Relaxed surfaces of Cs3KTe2O6 (P-3m1)

Miller indices refer to the conventional cell with roughly a = 6.5 Å, c = 7.8 Å. A slab's termination, or an adsorbate's site, needn't be the most stable one. Unless it was free, the lattice is the bulk crystal's, which may come from another functional.

A (0001) slab (12 Cs, 4 K, 24 O and 8 Te atoms), relaxed in r2SCAN+rVV10:
48
Lattice="6.5199 0 0 0 11.2928 0 0 0 32.0419" pbc="T T F"
Cs 0 0.02 8.306
Te 3.26 1.995 9.539
Te 0 7.481 9.613
O 1.818 1.033 10.225
O 4.702 1.033 10.225
O 0 9.265 10.186
O 3.26 3.467 10.644
O 1.414 6.81 10.595
O 5.106 6.81 10.595
Cs 3.26 9.344 10.939
Cs 0 3.872 11.006
K 0 0.004 12.081
K 3.26 5.675 12.086
Cs 3.26 1.888 13.235
Cs 0 7.53 13.287
O 0 2.106 13.746
O 1.828 10.257 13.734
O 4.692 10.257 13.734
O 1.432 4.585 13.83
O 5.088 4.585 13.83
O 3.26 7.775 13.837
Te 0 3.732 14.646
Te 3.26 9.461 14.608
Cs 3.26 5.658 16.027
Cs 0 11.282 16.015
Te 3.26 1.914 17.396
Te 0 7.478 17.434
O 1.828 1.062 18.212
O 4.692 1.062 18.212
O 0 9.164 18.205
O 3.26 3.54 18.296
O 1.432 6.683 18.308
O 5.088 6.683 18.308
Cs 0 3.758 18.807
Cs 3.26 9.409 18.755
K 3.26 5.642 19.96
K 0 11.264 19.956
Cs 3.26 1.774 21.036
Cs 0 7.596 21.103
O 0 2.18 21.398
O 1.846 10.13 21.447
O 4.674 10.13 21.447
O 1.442 4.614 21.817
O 5.078 4.614 21.817
O 3.26 7.674 21.856
Te 3.26 9.458 22.429
Te 0 3.651 22.503
Cs 3.26 5.627 23.735

A (10-10) slab (6 Cs, 2 K, 12 O and 4 Te atoms), relaxed in r2SCAN+rVV10 with the first 10 atoms held:
24
Lattice="6.5199 0 0 0 7.831 0 0 0 29.0945" pbc="T T F"
O 1.431 5.602 12.78
O 5.089 5.602 12.78
Cs 0 2.792 13.606
Te 0 6.446 13.606
O 3.26 2.229 13.836
O 0 5.602 15.258
Te 3.26 1.385 15.488
Cs 3.26 5.039 15.488
O 1.829 2.229 16.314
O 4.691 2.229 16.314
Te 0 1.613 9.896
Cs 6.516 5.274 10.106
O 1.42 2.615 10.547
O 5.102 2.612 10.557
O 0.006 0.172 11.072
Cs 3.263 0.194 11.683
K 3.26 3.898 11.872
K 0 3.933 17.222
Cs 0.003 7.637 17.412
O 3.266 7.659 18.022
O 1.842 5.219 18.537
O 4.68 5.216 18.547
Cs 3.256 2.557 18.989
Te 3.26 6.218 19.199

A (10-11) slab (18 Cs, 6 K, 36 O and 12 Te atoms), relaxed in r2SCAN+rVV10 with the first 26 atoms held:
72
Lattice="10.1899 0 0 -4.1717 12.3545 0 0 0 30.12" pbc="T T F"
K 9.027 3.048 12.77
K 6.941 9.225 12.77
O 6.561 2.215 13.497
O 4.475 8.393 13.497
Cs 6.078 5.493 13.64
Cs 3.992 11.67 13.64
Te 4.997 1.687 14.344
Te 2.911 7.865 14.344
O 0.133 1.555 14.613
O -1.037 5.021 14.613
O -1.953 7.732 14.613
O -3.123 11.199 14.613
Cs 1.846 4.064 15.06
Cs -0.239 10.242 15.06
O 5.645 0.396 15.507
O 4.73 3.107 15.507
O 3.56 6.574 15.507
O 2.644 9.284 15.507
Te 0.782 0.264 15.776
Te -1.304 6.441 15.776
Cs 7.805 2.635 16.481
Cs 5.719 8.813 16.481
O 7.322 5.913 16.623
O 5.236 12.09 16.623
K 4.855 5.08 17.35
K 2.77 11.258 17.35
K 3.006 1.016 8.46
O 0.687 0.212 8.838
O -1.63 6.331 8.897
Cs 0.044 3.73 9.203
Cs -1.919 9.422 9.209
Te 5.106 12.041 9.626
Te 7.02 5.815 9.778
O 3.189 2.953 10.029
O 0.146 11.93 10.022
O 2.314 5.706 10.282
O 1.103 9.205 10.27
Cs 3.882 8.214 10.403
Cs 6.125 2.037 10.541
O 8.974 1.113 10.789
O 5.705 10.741 10.814
O 7.721 4.53 10.941
O 6.796 7.254 10.94
Te 2.945 4.3 11.291
Te 0.768 10.708 11.282
Cs -0.221 6.807 11.819
Cs 1.735 0.585 11.97
O 1.351 3.735 12.07
O -0.837 10.202 12.075
O 2.444 4.103 18.045
O 0.256 10.571 18.05
Cs 4.044 1.366 18.151
Cs 1.828 7.499 18.301
Te 0.839 3.598 18.838
Te -1.338 10.006 18.829
O 5 7.051 19.18
O 4.076 9.775 19.179
O 6.995 0.838 19.331
O 6.092 3.565 19.306
Cs 5.672 12.269 19.579
Cs 7.915 6.091 19.717
O -0.707 8.599 19.838
O 0.504 5.101 19.85
O 1.461 2.376 20.098
O -1.582 11.353 20.091
Te 4.776 8.491 20.342
Te 6.691 2.265 20.494
Cs 3.526 4.884 20.911
Cs 1.563 10.576 20.917
O 3.237 7.975 21.223
O 5.092 1.74 21.282
K 2.773 0.935 21.66

A (01-12) slab (12 Cs, 4 K, 24 O and 8 Te atoms), relaxed in r2SCAN+rVV10:
48
Lattice="6.5199 0 0 0 13.7423 0 0 0 30.0244" pbc="T T F"
Cs 0 5.884 8.509
Te 0 9.631 9.143
O 1.412 8.48 9.512
O 5.108 8.48 9.512
O 0 2.972 9.745
Cs 0 0.016 10.157
K 3.26 6.839 10.456
O 0 10.714 10.663
O 1.398 5.095 11.113
O 5.122 5.095 11.113
Te 0 3.89 11.349
Cs 3.26 10.568 11.307
Cs 0 7.789 12.309
Te 3.26 0.827 12.355
O 1.825 13.387 12.47
O 4.695 13.387 12.47
O 3.26 7.622 12.926
K 0 11.553 13.325
Cs 3.26 4.593 13.444
O 3.26 1.547 14.069
O 1.832 9.786 14.134
O 4.688 9.786 14.134
Te 3.26 8.649 14.469
Cs 0 1.46 14.669
Cs 3.26 12.46 15.356
Te 0 5.271 15.556
O 1.428 4.134 15.891
O 5.092 4.134 15.891
O 0 12.373 15.955
Cs 0 9.327 16.58
K 3.26 2.367 16.699
O 0 6.298 17.099
O 1.435 0.533 17.554
O 5.085 0.533 17.554
Cs 3.26 6.131 17.716
Te 0 13.093 17.669
Cs 0 3.352 18.718
Te 3.26 10.03 18.676
O 1.862 8.825 18.911
O 4.658 8.825 18.911
O 3.26 3.205 19.362
K 0 7.081 19.568
Cs 3.26 0.162 19.867
O 3.26 10.948 20.28
O 1.848 5.44 20.513
O 4.672 5.44 20.513
Te 3.26 4.289 20.882
Cs 3.26 8.036 21.515

A (11-22) slab (15 Cs, 5 K, 30 O and 10 Te atoms), relaxed in r2SCAN+rVV10:
60
Lattice="10.1899 0 0 0 11.2928 0 0 0 30.7578" pbc="T T F"
O 0.71 10.393 8.566
Te 9.423 9.324 8.837
Cs 0.159 1.734 9.72
O 10.162 7.833 9.664
Cs 6.062 0.011 10.263
O 8.75 10.176 10.374
K 0.833 5.619 10.496
O 3.372 0.966 10.797
O 8.786 4.471 10.795
Te 7.129 3.759 11.207
Cs 1.807 9.633 11.249
O 2.217 3.58 11.431
O 7.628 2.048 11.747
Cs 8.205 7.547 12.107
Te 2.843 2.017 12.219
O 1.227 1.186 12.646
O 6.816 4.56 12.863
Cs 4.029 5.643 12.88
O 1.171 6.702 12.911
K 8.976 11.284 12.867
O 6.516 10.244 13.09
Cs 9.839 3.758 13.639
Te 4.993 9.418 13.748
O 0.114 9.159 13.961
O 5.676 7.775 14.289
Te 0.816 7.538 14.533
Cs 6.085 1.885 14.64
O 9.464 6.654 15.08
Cs 1.846 0 15.379
O 9.099 1.014 15.379
K 6.941 5.646 15.379
O 4.784 10.278 15.379
O 4.418 4.639 15.678
Cs 7.797 9.408 16.118
Te 2.876 3.755 16.225
O 8.207 3.518 16.469
O 3.579 2.134 16.796
Te 8.89 1.875 17.009
Cs 4.044 7.535 17.118
O 7.366 1.049 17.668
O 2.521 4.591 17.847
K 4.906 0.009 17.89
Cs 9.854 5.65 17.877
O 7.067 6.733 17.894
O 2.466 10.106 18.111
Te 0.849 9.276 18.539
Cs 5.678 3.746 18.651
O 6.255 9.245 19.011
O 1.475 7.713 19.326
Cs 1.885 1.66 19.509
Te 6.754 7.534 19.551
O 5.097 6.822 19.963
O 0.321 10.327 19.96
K 2.86 5.674 20.261
O 5.132 1.117 20.384
Cs 7.82 11.282 20.494
Cs 3.534 9.559 21.038
O 3.721 3.46 21.094
Te 4.46 1.968 21.921
O 2.983 0.9 22.191

A (10-13) slab (30 Cs, 10 K, 60 O and 20 Te atoms), relaxed in r2SCAN+rVV10:
120
Lattice="13.0398 0 0 3.26 18.6618 0 0 0 28.2269" pbc="T T F"
Cs 12.994 0.07 8.291
Te 3.231 2.397 8.665
Te 9.688 2.398 8.677
O 3.132 4.252 8.777
O 9.796 4.253 8.786
Cs 12.988 4.399 9.199
Cs 6.206 9.424 9.224
Cs 12.745 9.383 9.241
O 8.16 11.618 9.241
O 14.674 11.62 9.238
Cs 6.464 4.308 9.255
O 1.703 1.906 9.628
O 11.236 1.904 9.604
K 3.236 6.715 9.701
K 9.708 6.71 9.722
O 11.07 11.642 9.79
O 4.547 2.056 9.919
O 4.529 11.685 9.868
O 8.398 2.063 9.96
O 3.029 9.217 9.992
O 9.533 9.212 10.026
Te 2.897 11.028 10.443
Te 9.443 11.037 10.43
Cs 6.472 13.685 10.43
Cs 12.955 13.678 10.42
O 5.536 6.76 10.919
O 3.228 17.717 10.916
O 11.974 6.719 10.999
Te 3.23 15.852 11.013
Te 9.751 15.918 11.064
O 9.742 17.753 11.308
Cs 6.549 18.115 11.567
Cs 12.914 18.119 11.572
O 1.688 6.274 11.7
K 6.451 1.602 11.774
K 12.972 1.572 11.818
O 8.233 6.23 11.774
Cs 3.159 3.644 12.129
Cs 9.749 3.663 12.139
O 8.309 15.449 12.141
O 14.823 15.562 12.132
O 11.177 15.461 12.172
O 4.655 15.567 12.165
O 6.183 4.34 12.333
O 12.795 4.279 12.291
Te 13.027 6.124 12.41
Te 6.493 6.172 12.401
Cs 3.377 8.405 13.023
Cs 9.902 8.41 13.011
Te 6.605 10.745 13.296
Te 13.092 10.741 13.296
O 6.62 12.595 13.385
O 13.167 12.589 13.378
O 4.609 1.339 13.806
O 11.15 1.298 13.772
O 1.764 1.38 13.785
O 8.309 1.43 13.818
Cs 3.319 13.023 13.794
Cs 9.827 13.059 13.805
K 6.52 15.18 14.113
K 13.04 15.18 14.113
O 8.016 10.318 14.442
O 14.511 10.267 14.409
O 5.17 10.358 14.421
Cs 3.213 17.301 14.422
Cs 9.721 17.336 14.432
O 11.669 10.4 14.455
O 6.42 17.764 14.842
O 12.913 17.77 14.849
Te 3.175 0.952 14.931
Te 9.728 0.956 14.931
Cs 6.403 3.293 15.204
Cs 12.918 3.288 15.215
Te 3.287 5.525 15.825
Te 9.793 5.574 15.816
O 3.597 7.357 15.894
O 10.025 7.418 15.936
Cs 13.07 8.034 16.088
Cs 6.621 8.054 16.098
O 8.385 14.792 16.062
O 11.257 14.797 16.095
O 4.731 14.91 16.086
O 14.903 14.898 16.055
K 9.848 10.125 16.409
O 8.092 5.423 16.527
O 1.547 5.468 16.453
K 3.329 10.095 16.453
Cs 6.491 12.244 16.66
Cs 13.166 12.24 16.655
O 3.298 12.606 16.919
O 10.846 4.979 17.227
Te 3.288 14.441 17.163
Te 9.81 14.508 17.213
O 4.244 4.938 17.307
O 9.811 12.642 17.311
Te 0.337 0.66 17.797
Te 6.883 0.67 17.784
Cs 6.567 16.675 17.797
Cs 13.125 16.681 17.806
O 6.751 2.48 18.235
O 13.287 2.485 18.201
O 5.233 9.641 18.308
O 14.422 9.634 18.267
O 5.251 0.012 18.359
O 11.749 0.055 18.436
K 6.544 4.982 18.525
K 13.111 4.988 18.504
O 8.077 9.791 18.599
O 11.584 9.794 18.623
O 1.62 0.08 18.986
O 8.146 0.077 18.989
Cs 3.574 2.273 19.003
Cs 10.075 2.315 18.986
Cs 9.832 7.298 19.028
Cs 3.316 7.389 18.972
O 13.023 7.444 19.441
O 6.648 7.445 19.45
Te 6.548 9.301 19.562
Te 13.132 9.299 19.55
Cs 9.825 11.627 19.936

A (01-12) slab (12 Cs, 4 K, 24 O and 8 Te atoms), relaxed in r2SCAN+rVV10:
48
Lattice="6.5199 0 0 0 13.7423 0 0 0 28.4761" pbc="T T F"
Cs 3.26 3.531 8.295
Te 0 9.671 8.44
O 0 2.85 8.802
O 1.444 8.642 8.964
O 5.076 8.642 8.964
Cs 0 13.68 9.421
K 3.26 6.96 9.574
O 0 10.902 9.851
O 1.474 4.917 10.188
O 5.046 4.917 10.188
Te 0 3.803 10.399
Cs 3.26 10.597 10.528
Cs 0 7.665 11.442
Te 3.26 0.857 11.617
O 1.819 13.435 11.743
O 4.701 13.435 11.743
O 3.26 7.592 12.122
K 0 11.51 12.526
Cs 3.26 4.637 12.704
O 3.26 1.611 13.311
O 1.83 9.754 13.36
O 4.69 9.754 13.36
Te 3.26 8.612 13.668
Cs 0 1.488 13.904
Cs 3.26 12.431 14.572
Te 0 5.308 14.808
O 1.43 4.165 15.116
O 5.09 4.165 15.116
O 0 12.309 15.165
Cs 0 9.283 15.772
K 3.26 2.41 15.95
O 0 6.328 16.354
O 1.441 0.485 16.734
O 5.079 0.485 16.734
Te 0 13.063 16.859
Cs 3.26 6.255 17.034
Cs 0 3.323 17.948
Te 3.26 10.117 18.077
O 1.786 9.003 18.288
O 4.734 9.003 18.288
O 3.26 3.018 18.625
K 0 6.96 18.902
Cs 3.26 0.24 19.055
O 1.816 5.278 19.512
O 4.704 5.278 19.512
O 3.26 11.069 19.674
Te 3.26 4.249 20.036
Cs 0 10.389 20.181

A (10-10) slab (12 Cs, 4 K, 24 O and 8 Te atoms), relaxed in r2SCAN+rVV10:
48
Lattice="7.831 0 0 0 13.0398 0 0 0 27.6728" pbc="T T F"
Cs 7.543 0 8.163
K 4.138 6.52 8.33
O 5.375 4.617 9.255
O 5.375 8.423 9.255
O 5.847 1.793 9.447
O 5.847 11.247 9.447
Te 6.465 3.403 10.122
O 2.349 6.52 10.119
Te 6.465 9.636 10.122
Cs 2.848 3.104 10.209
Cs 2.848 9.936 10.209
O 1.749 0 10.272
Te 1.423 6.52 11.724
O 5.634 3.378 11.79
O 5.634 9.662 11.79
Cs 5.007 0 11.859
Te 1.254 0 12.065
Cs 5.066 6.52 12.064
O 2.231 5.089 12.603
O 2.231 7.951 12.603
O 2.241 1.434 12.721
O 2.241 11.606 12.721
Cs 0 3.337 13.836
K 3.915 3.269 13.836
Cs 0 9.703 13.836
K 3.915 9.771 13.836
O 5.589 1.434 14.952
O 5.589 11.606 14.952
O 5.6 5.089 15.07
O 5.6 7.951 15.07
Te 6.577 0 15.608
Cs 2.765 6.52 15.609
Cs 2.824 0 15.813
O 2.197 3.378 15.883
Te 6.408 6.52 15.949
O 2.197 9.662 15.883
O 6.082 0 17.401
Cs 4.983 3.104 17.464
Cs 4.983 9.936 17.464
Te 1.366 3.403 17.551
O 5.482 6.52 17.554
Te 1.366 9.636 17.551
O 1.984 1.793 18.226
O 1.984 11.247 18.226
O 2.456 4.617 18.418
O 2.456 8.423 18.418
K 3.693 6.52 19.343
Cs 0.288 0 19.51

A (0001) slab (18 Cs, 6 K, 36 O and 12 Te atoms), relaxed in r2SCAN+rVV10 with the first 26 atoms held:
72
Lattice="6.5199 0 0 0 11.2928 0 0 0 39.8729" pbc="T T F"
Cs 0 0 16.021
Cs 3.26 5.646 16.021
Te 3.26 1.882 17.406
Te 0 7.529 17.406
O 1.829 1.056 18.25
O 4.691 1.056 18.25
O 3.26 3.534 18.25
O 1.431 6.703 18.25
O 5.089 6.703 18.25
O 0 9.18 18.25
Cs 0 3.764 18.813
Cs 3.26 9.411 18.813
K 0 0 19.936
K 3.26 5.646 19.936
Cs 3.26 1.882 21.06
Cs 0 7.529 21.06
O 0 2.112 21.623
O 1.431 4.59 21.623
O 5.089 4.59 21.623
O 3.26 7.759 21.623
O 1.829 10.237 21.623
O 4.691 10.237 21.623
Te 0 3.764 22.467
Te 3.26 9.411 22.467
Cs 0 0 23.852
Cs 3.26 5.646 23.852
Cs 0 0.018 8.316
Te 3.26 1.982 9.547
Te 0 7.478 9.615
O 1.818 1.021 10.235
O 4.702 1.021 10.235
O 0 9.259 10.2
O 3.26 3.456 10.649
O 1.415 6.801 10.592
O 5.105 6.801 10.592
Cs 0 3.867 11.005
Cs 3.26 9.338 10.952
K 3.26 5.668 12.084
K 0 11.288 12.097
Cs 3.26 1.882 13.245
Cs 0 7.525 13.284
O 0 2.098 13.759
O 1.431 4.577 13.82
O 5.089 4.577 13.82
O 3.26 7.774 13.832
O 1.827 10.255 13.761
O 4.693 10.255 13.761
Te 0 3.732 14.645
Te 3.26 9.449 14.626
Te 3.26 1.914 25.228
Te 0 7.49 25.247
O 0 9.165 26.04
O 1.829 1.07 26.052
O 4.691 1.07 26.052
O 3.26 3.548 26.114
O 1.433 6.684 26.112
O 5.087 6.684 26.112
Cs 0 3.764 26.628
Cs 3.26 9.414 26.589
K 3.26 5.651 27.776
K 0 11.271 27.789
Cs 3.26 1.78 28.868
Cs 0 7.602 28.92
O 0 2.191 29.224
O 1.845 10.138 29.281
O 4.675 10.138 29.281
O 1.442 4.626 29.637
O 5.078 4.626 29.637
O 3.26 7.681 29.673
Te 0 3.664 30.325
Te 3.26 9.461 30.258
Cs 3.26 5.629 31.557

A (10-10) slab (9 Cs, 3 K, 18 O and 6 Te atoms), relaxed in r2SCAN+rVV10 with the first 18 atoms held:
36
Lattice="6.5199 0 0 0 7.831 0 0 0 34.7409" pbc="T T F"
Cs 0 2.792 13.606
Te 0 6.446 13.606
O 3.26 2.229 13.836
O 0 5.602 15.258
Te 3.26 1.385 15.488
Cs 3.26 5.039 15.488
O 1.829 2.229 16.314
O 4.691 2.229 16.314
Cs 0 0 17.37
K 0 3.915 17.37
O 1.829 5.602 18.427
O 4.691 5.602 18.427
Cs 3.26 2.792 19.253
Te 3.26 6.446 19.253
O 0 2.229 19.483
O 3.26 5.602 20.904
Te 0 1.385 21.135
Cs 0 5.039 21.135
Te 0 1.618 9.877
Cs -0.001 5.269 10.107
O 1.421 2.61 10.543
O 5.099 2.609 10.543
O 0.001 0.166 11.038
Cs 3.26 0.186 11.656
K 3.26 3.899 11.864
O 1.436 5.588 12.775
O 5.084 5.589 12.775
O 1.436 2.243 21.966
O 5.084 2.242 21.966
K 3.26 3.932 22.877
Cs 3.26 7.645 23.084
O 0.001 7.665 23.703
O 1.421 5.221 24.198
O 5.099 5.222 24.197
Cs -0.001 2.562 24.633
Te 0 6.213 24.864
